Relaxed crystal structures

La2Pd4Ge3As (P4mm), relaxed in r2SCAN:
{"group": "P4mm", "cell": {"a": 4.369, "c": 10.213}, "sites": [["La", "1a", 0, 0, 0], ["La", "1b", 0.5, 0.5, 0.4952], ["Pd", "2c", 0.5, 0, 0.2485], ["Pd", "2c", 0.5, 0, 0.7479], ["Ge", "1a", 0, 0, 0.3759], ["Ge", "1a", 0, 0, 0.6206], ["Ge", "1b", 0.5, 0.5, 0.8678], ["As", "1b", 0.5, 0.5, 0.1149]]}
